Relaxed structures from a DFT study of Ru(Me-amd)2(CO) adsorbed on Ru(0001)

They can include metastable forms and reference structures, such as a clean host or a free molecule. Learned potentials proposed many of the starting structures, and made any amorphous part.

A slab (C9H18N4ORu101), relaxed in rev-vdW-DF2 with the first 50 atoms held:
133
Lattice="13.5531 0 0 -6.7765 11.7373 0 0 0 25" pbc="T T F"
Ru 0 1.565 6
Ru 2.711 1.565 6
Ru 5.421 1.565 6
Ru 8.132 1.565 6
Ru 10.842 1.565 6
Ru -1.355 3.912 6
Ru 1.355 3.912 6
Ru 4.066 3.912 6
Ru 6.777 3.912 6
Ru 9.487 3.912 6
Ru -2.711 6.26 6
Ru 0 6.26 6
Ru 2.711 6.26 6
Ru 5.421 6.26 6
Ru 8.132 6.26 6
Ru -4.066 8.607 6
Ru -1.355 8.607 6
Ru 1.355 8.607 6
Ru 4.066 8.607 6
Ru 6.776 8.607 6
Ru -5.421 10.955 6
Ru -2.711 10.955 6
Ru 0 10.955 6
Ru 2.711 10.955 6
Ru 5.421 10.955 6
Ru 1.355 0.782 8.138
Ru 4.066 0.782 8.138
Ru 6.777 0.782 8.138
Ru 9.487 0.782 8.138
Ru 12.198 0.782 8.138
Ru 0 3.13 8.138
Ru 2.711 3.13 8.138
Ru 5.421 3.13 8.138
Ru 8.132 3.13 8.138
Ru 10.843 3.13 8.138
Ru -1.355 5.477 8.138
Ru 1.355 5.477 8.138
Ru 4.066 5.477 8.138
Ru 6.777 5.477 8.138
Ru 9.487 5.477 8.138
Ru -2.711 7.825 8.138
Ru 0 7.825 8.138
Ru 2.711 7.825 8.138
Ru 5.421 7.825 8.138
Ru 8.132 7.825 8.138
Ru -4.066 10.172 8.138
Ru -1.355 10.172 8.138
Ru 1.355 10.172 8.138
Ru 4.066 10.172 8.138
Ru 6.777 10.172 8.138
Ru 0.006 1.569 10.278
Ru 2.718 1.568 10.276
Ru 5.429 1.57 10.279
Ru 8.13 1.556 10.283
Ru 10.842 1.562 10.264
Ru -1.354 3.916 10.278
Ru 1.349 3.914 10.252
Ru 4.05 3.913 10.264
Ru 6.779 3.916 10.287
Ru 9.484 3.909 10.276
Ru -2.715 6.258 10.275
Ru -0.003 6.263 10.272
Ru 2.703 6.263 10.275
Ru 5.427 6.269 10.27
Ru 8.132 6.266 10.274
Ru -4.066 8.611 10.278
Ru -1.357 8.601 10.272
Ru 1.358 8.591 10.273
Ru 4.069 8.61 10.27
Ru 6.777 8.612 10.274
Ru -0.002 10.943 10.258
Ru -5.418 10.955 10.271
Ru -2.706 10.954 10.27
Ru 2.723 10.961 10.263
Ru 5.42 10.952 10.271
Ru 1.323 0.778 12.331
Ru 12.213 0.775 12.339
Ru -0.004 3.129 12.335
Ru 10.884 3.144 12.329
Ru -1.357 5.477 12.339
Ru 1.346 5.482 12.33
Ru 4.036 5.532 12.317
Ru 6.81 5.53 12.328
Ru 9.491 5.492 12.334
Ru -2.706 7.817 12.341
Ru 0 7.809 12.334
Ru 2.723 7.826 12.338
Ru 5.421 7.842 12.337
Ru 8.134 7.843 12.344
Ru -1.379 10.138 12.322
Ru 1.371 10.111 12.309
Ru -4.064 10.157 12.332
Ru 4.086 10.172 12.338
Ru 6.782 10.18 12.343
Ru 6.852 0.659 12.4
Ru 4.071 0.799 12.394
Ru 9.515 0.813 12.411
Ru 2.708 3.108 12.418
Ru 8.141 3.13 12.399
Ru 5.382 3.255 12.387
N 7.507 0.441 14.388
N 4.059 1.33 14.426
C 8.725 1.252 14.423
N 8.148 2.608 14.43
C 3.536 2.709 14.424
N 4.786 3.47 14.406
H 4.057 5.473 14.638
H 1.509 10.183 14.575
Ru 6.109 1.934 14.662
H 5.804 5.214 14.969
H -0.235 10.415 14.976
C 0.759 10.877 15.041
H 2.354 0.215 15.069
H 9.797 3.772 15.13
C 4.807 4.764 15.072
H 8.197 4.538 15.236
H -2.848 11.137 15.221
C 3.42 0.367 15.328
H 10.59 1.603 15.448
H 1.654 2.424 15.441
C 8.731 3.586 15.354
H 2.202 4.103 15.399
H 3.328 11.643 15.401
C 9.726 0.929 15.513
C 2.542 3.065 15.509
H 4.568 4.658 16.145
H 1.045 10.974 16.102
H 3.494 0.696 16.378
H 8.631 3.249 16.4
H 9.271 1.033 16.518
C 6.107 1.844 16.522
H 2.991 2.943 16.515
O 6.093 1.772 17.688

A slab (C9H18N4ORu101), relaxed in rev-vdW-DF2 with the first 50 atoms held:
133
Lattice="13.5531 0 0 -6.7765 11.7373 0 0 0 25" pbc="T T F"
Ru 0 1.565 6
Ru 2.711 1.565 6
Ru 5.421 1.565 6
Ru 8.132 1.565 6
Ru 10.842 1.565 6
Ru -1.355 3.912 6
Ru 1.355 3.912 6
Ru 4.066 3.912 6
Ru 6.777 3.912 6
Ru 9.487 3.912 6
Ru -2.711 6.26 6
Ru 0 6.26 6
Ru 2.711 6.26 6
Ru 5.421 6.26 6
Ru 8.132 6.26 6
Ru -4.066 8.607 6
Ru -1.355 8.607 6
Ru 1.355 8.607 6
Ru 4.066 8.607 6
Ru 6.776 8.607 6
Ru -5.421 10.955 6
Ru -2.711 10.955 6
Ru 0 10.955 6
Ru 2.711 10.955 6
Ru 5.421 10.955 6
Ru 1.355 0.782 8.138
Ru 4.066 0.782 8.138
Ru 6.777 0.782 8.138
Ru 9.487 0.782 8.138
Ru 12.198 0.782 8.138
Ru 0 3.13 8.138
Ru 2.711 3.13 8.138
Ru 5.421 3.13 8.138
Ru 8.132 3.13 8.138
Ru 10.843 3.13 8.138
Ru -1.355 5.477 8.138
Ru 1.355 5.477 8.138
Ru 4.066 5.477 8.138
Ru 6.777 5.477 8.138
Ru 9.487 5.477 8.138
Ru -2.711 7.825 8.138
Ru 0 7.825 8.138
Ru 2.711 7.825 8.138
Ru 5.421 7.825 8.138
Ru 8.132 7.825 8.138
Ru -4.066 10.172 8.138
Ru -1.355 10.172 8.138
Ru 1.355 10.172 8.138
Ru 4.066 10.172 8.138
Ru 6.777 10.172 8.138
Ru 8.13 1.55 10.248
Ru -0.006 1.562 10.268
Ru 2.71 1.564 10.265
Ru 5.42 1.563 10.268
Ru 10.84 1.567 10.281
Ru -1.369 3.911 10.283
Ru 1.349 3.916 10.28
Ru 4.066 3.912 10.272
Ru 6.767 3.914 10.286
Ru 9.476 3.917 10.264
Ru -2.694 6.259 10.262
Ru 0.003 6.262 10.254
Ru 2.716 6.261 10.282
Ru 5.425 6.258 10.286
Ru 8.12 6.263 10.285
Ru -4.074 8.612 10.267
Ru -1.348 8.611 10.275
Ru 1.356 8.61 10.272
Ru 4.069 8.607 10.277
Ru 6.772 8.614 10.273
Ru 2.714 10.945 10.276
Ru -5.423 10.956 10.271
Ru -2.713 10.961 10.276
Ru 0.001 10.958 10.274
Ru 5.422 10.958 10.277
Ru 9.492 0.736 12.329
Ru 1.355 0.783 12.339
Ru 4.054 0.756 12.33
Ru 6.799 0.764 12.322
Ru 12.207 0.763 12.337
Ru 0.035 3.118 12.332
Ru 2.671 3.142 12.323
Ru 8.1 3.075 12.323
Ru 1.358 5.477 12.335
Ru 4.029 5.494 12.339
Ru 0.011 7.83 12.33
Ru 2.713 7.824 12.34
Ru 5.412 7.836 12.339
Ru -2.682 7.884 12.32
Ru 8.109 7.875 12.322
Ru -4.071 10.181 12.335
Ru -1.348 10.185 12.337
Ru 1.346 10.172 12.341
Ru 4.07 10.169 12.342
Ru 6.779 10.184 12.345
Ru 5.418 3.121 12.394
Ru 10.855 3.13 12.426
Ru 6.768 5.445 12.437
Ru -1.343 5.452 12.418
Ru 9.535 5.599 12.37
C -2.133 5.012 14.431
N 10.134 5.719 14.412
H 3.925 1.723 14.523
N 5.406 3.22 14.498
N 10.966 3.607 14.454
Ru 8.932 3.991 14.503
N 6.918 5.026 14.598
H -2.607 7.675 14.61
H 7.333 7.087 14.72
H 9.198 7.539 14.94
H -0.849 2.599 15.141
C -3.403 7.02 15.063
H 11.181 1.678 15.231
C 4.631 2.205 15.223
C 8.35 2.353 15.168
C 6.097 4.071 15.21
C 11.624 2.672 15.37
H -0.24 4.785 15.431
C 6.942 6.296 15.372
H -0.826 6.446 15.392
C -1.144 5.403 15.511
H 5.291 1.423 15.634
H 5.917 6.594 15.648
O 8.037 1.368 15.716
H 4.027 2.649 16.029
H -3.166 6.936 16.139
H 7.569 6.24 16.277
H 11.492 2.986 16.419
H -1.575 5.273 16.524
C 6.031 4.037 16.718
H 6.07 3.001 17.079
H 5.089 4.483 17.078
H 6.865 4.582 17.169

A slab (C9H18N4ORu101), relaxed in rev-vdW-DF2 with the first 50 atoms held:
133
Lattice="13.5531 0 0 -6.7765 11.7373 0 0 0 25" pbc="T T F"
Ru 0 1.565 6
Ru 2.711 1.565 6
Ru 5.421 1.565 6
Ru 8.132 1.565 6
Ru 10.842 1.565 6
Ru -1.355 3.912 6
Ru 1.355 3.912 6
Ru 4.066 3.912 6
Ru 6.777 3.912 6
Ru 9.487 3.912 6
Ru -2.711 6.26 6
Ru 0 6.26 6
Ru 2.711 6.26 6
Ru 5.421 6.26 6
Ru 8.132 6.26 6
Ru -4.066 8.607 6
Ru -1.355 8.607 6
Ru 1.355 8.607 6
Ru 4.066 8.607 6
Ru 6.776 8.607 6
Ru -5.421 10.955 6
Ru -2.711 10.955 6
Ru 0 10.955 6
Ru 2.711 10.955 6
Ru 5.421 10.955 6
Ru 1.355 0.782 8.138
Ru 4.066 0.782 8.138
Ru 6.777 0.782 8.138
Ru 9.487 0.782 8.138
Ru 12.198 0.782 8.138
Ru 0 3.13 8.138
Ru 2.711 3.13 8.138
Ru 5.421 3.13 8.138
Ru 8.132 3.13 8.138
Ru 10.843 3.13 8.138
Ru -1.355 5.477 8.138
Ru 1.355 5.477 8.138
Ru 4.066 5.477 8.138
Ru 6.777 5.477 8.138
Ru 9.487 5.477 8.138
Ru -2.711 7.825 8.138
Ru 0 7.825 8.138
Ru 2.711 7.825 8.138
Ru 5.421 7.825 8.138
Ru 8.132 7.825 8.138
Ru -4.066 10.172 8.138
Ru -1.355 10.172 8.138
Ru 1.355 10.172 8.138
Ru 4.066 10.172 8.138
Ru 6.777 10.172 8.138
Ru -0.005 1.567 10.268
Ru 2.707 1.57 10.272
Ru 5.428 1.571 10.267
Ru 8.129 1.568 10.275
Ru 10.839 1.562 10.276
Ru -1.358 3.911 10.272
Ru 1.357 3.894 10.272
Ru 4.068 3.913 10.272
Ru 6.777 3.917 10.274
Ru 9.486 3.917 10.278
Ru -2.712 6.266 10.278
Ru -0.006 6.253 10.259
Ru 2.723 6.263 10.26
Ru 5.42 6.259 10.27
Ru 8.134 6.262 10.27
Ru -4.062 8.603 10.275
Ru -1.345 8.609 10.301
Ru 1.353 8.601 10.278
Ru 4.07 8.608 10.26
Ru 6.782 8.606 10.28
Ru -5.426 10.956 10.274
Ru -2.71 10.953 10.262
Ru -0.001 10.952 10.294
Ru 2.703 10.954 10.277
Ru 5.423 10.961 10.275
Ru 1.347 0.786 12.335
Ru 4.037 0.819 12.309
Ru 6.799 0.828 12.33
Ru 9.488 0.801 12.335
Ru 12.196 0.784 12.339
Ru -0.007 3.124 12.334
Ru 2.724 3.122 12.337
Ru 5.422 3.14 12.339
Ru 8.134 3.141 12.344
Ru 10.844 3.124 12.34
Ru -1.381 5.443 12.321
Ru 1.37 5.415 12.307
Ru 4.086 5.472 12.335
Ru 6.78 5.483 12.344
Ru 9.481 5.464 12.335
Ru 5.443 7.821 12.338
Ru 8.116 7.827 12.336
Ru -4.124 10.202 12.318
Ru 4.103 10.191 12.324
Ru 6.768 10.171 12.342
Ru 0.077 7.711 12.402
Ru -2.703 7.85 12.41
Ru 2.75 7.859 12.388
Ru -1.423 10.244 12.409
Ru 1.372 10.168 12.404
N 0.832 7.477 14.385
C 2.065 8.277 14.403
H 1.583 5.473 14.532
N 1.468 9.634 14.452
N -1.957 10.445 14.471
N -2.545 8.181 14.552
H 5.77 0.545 14.797
Ru -0.493 8.938 14.845
H 3.987 0.621 14.92
H -0.14 5.722 14.997
H -2.593 6.137 14.985
C 0.859 6.172 15.032
H 3.142 10.818 15.036
C -2.62 9.428 15.13
C 4.88 0.006 15.156
H 9.425 6.969 15.294
C 2.098 10.619 15.34
H 1.544 11.564 15.261
H 3.446 6.923 15.366
C -3.031 7.064 15.379
H 3.932 8.618 15.423
C 3.067 7.946 15.491
H 1.188 6.254 16.082
H -1.813 11.623 16.247
C -3.472 9.699 16.34
H -3.926 10.695 16.254
H -2.739 7.18 16.434
H -4.285 8.965 16.392
H 2.082 10.28 16.389
H 2.622 8.042 16.501
C -0.279 8.848 16.677
H -2.908 9.655 17.283
O -0.139 8.773 17.837

A slab (C9H18N4ORu101), relaxed in rev-vdW-DF2 with the first 50 atoms held:
133
Lattice="13.5531 0 0 -6.7765 11.7373 0 0 0 25" pbc="T T F"
Ru 0 1.565 6
Ru 2.711 1.565 6
Ru 5.421 1.565 6
Ru 8.132 1.565 6
Ru 10.842 1.565 6
Ru -1.355 3.912 6
Ru 1.355 3.912 6
Ru 4.066 3.912 6
Ru 6.777 3.912 6
Ru 9.487 3.912 6
Ru -2.711 6.26 6
Ru 0 6.26 6
Ru 2.711 6.26 6
Ru 5.421 6.26 6
Ru 8.132 6.26 6
Ru -4.066 8.607 6
Ru -1.355 8.607 6
Ru 1.355 8.607 6
Ru 4.066 8.607 6
Ru 6.776 8.607 6
Ru -5.421 10.955 6
Ru -2.711 10.955 6
Ru 0 10.955 6
Ru 2.711 10.955 6
Ru 5.421 10.955 6
Ru 1.355 0.782 8.138
Ru 4.066 0.782 8.138
Ru 6.777 0.782 8.138
Ru 9.487 0.782 8.138
Ru 12.198 0.782 8.138
Ru 0 3.13 8.138
Ru 2.711 3.13 8.138
Ru 5.421 3.13 8.138
Ru 8.132 3.13 8.138
Ru 10.843 3.13 8.138
Ru -1.355 5.477 8.138
Ru 1.355 5.477 8.138
Ru 4.066 5.477 8.138
Ru 6.777 5.477 8.138
Ru 9.487 5.477 8.138
Ru -2.711 7.825 8.138
Ru 0 7.825 8.138
Ru 2.711 7.825 8.138
Ru 5.421 7.825 8.138
Ru 8.132 7.825 8.138
Ru -4.066 10.172 8.138
Ru -1.355 10.172 8.138
Ru 1.355 10.172 8.138
Ru 4.066 10.172 8.138
Ru 6.777 10.172 8.138
Ru 0.006 1.568 10.269
Ru 2.708 1.564 10.271
Ru 5.423 1.561 10.264
Ru 8.136 1.579 10.288
Ru 10.839 1.568 10.27
Ru -1.356 3.909 10.273
Ru 1.353 3.911 10.272
Ru 4.063 3.912 10.276
Ru 6.782 3.888 10.257
Ru 9.486 3.914 10.276
Ru -2.713 6.268 10.268
Ru -0.001 6.258 10.277
Ru 2.705 6.266 10.263
Ru 5.402 6.28 10.258
Ru 8.119 6.254 10.265
Ru -4.06 8.603 10.267
Ru -1.348 8.612 10.276
Ru 1.359 8.604 10.276
Ru 4.077 8.606 10.288
Ru 6.777 8.605 10.274
Ru -5.426 10.957 10.273
Ru -2.713 10.954 10.277
Ru -0.002 10.961 10.276
Ru 2.712 10.957 10.281
Ru 5.421 10.951 10.27
Ru 1.351 0.782 12.34
Ru 4.059 0.777 12.341
Ru 6.766 0.766 12.337
Ru 9.494 0.757 12.336
Ru 12.208 0.787 12.335
Ru 0 3.126 12.339
Ru 2.711 3.129 12.335
Ru 5.389 3.122 12.317
Ru 10.877 3.1 12.324
Ru 6.669 5.415 12.291
Ru -1.326 5.488 12.325
Ru 1.348 5.47 12.342
Ru 4.041 5.455 12.315
Ru -2.676 7.842 12.325
Ru 0.01 7.827 12.34
Ru 2.691 7.825 12.337
Ru -4.042 10.191 12.324
Ru -1.348 10.179 12.339
Ru 1.352 10.169 12.339
Ru 4.046 10.191 12.335
Ru 6.766 10.212 12.324
Ru 9.54 5.468 12.4
Ru 8.152 7.873 12.4
Ru 8.16 3.136 12.547
Ru 5.441 7.839 12.547
C 9.048 3.701 14.529
N 7.654 3.795 14.493
N 9.525 5.072 14.458
N 5.76 7.079 14.494
N 7.803 8.058 14.458
C 6.377 8.334 14.528
Ru 7.656 5.985 14.628
H -1.964 4.891 14.972
H -4.872 9.935 14.969
H 5.768 3.1 15.07
H 4.214 5.796 15.075
H 7.05 1.866 15.186
H 10.821 2.662 15.21
H -2.683 6.507 15.166
H 3.79 7.524 15.191
H -3.835 8.503 15.167
H 6.366 10.389 15.209
H 9.33 1.711 15.3
C 6.824 2.934 15.337
C -2.876 5.434 15.288
C 4.6 6.793 15.34
C -4.86 8.874 15.287
H 4.796 9.575 15.297
C 9.745 2.718 15.432
C 5.875 9.43 15.43
H 6.967 3.197 16.4
H 10.476 5.221 16.352
H 4.902 6.786 16.403
H 8.407 8.809 16.351
H 9.621 3.019 16.491
C 7.447 5.863 16.477
H 6.072 9.171 16.489
O 7.321 5.79 17.636
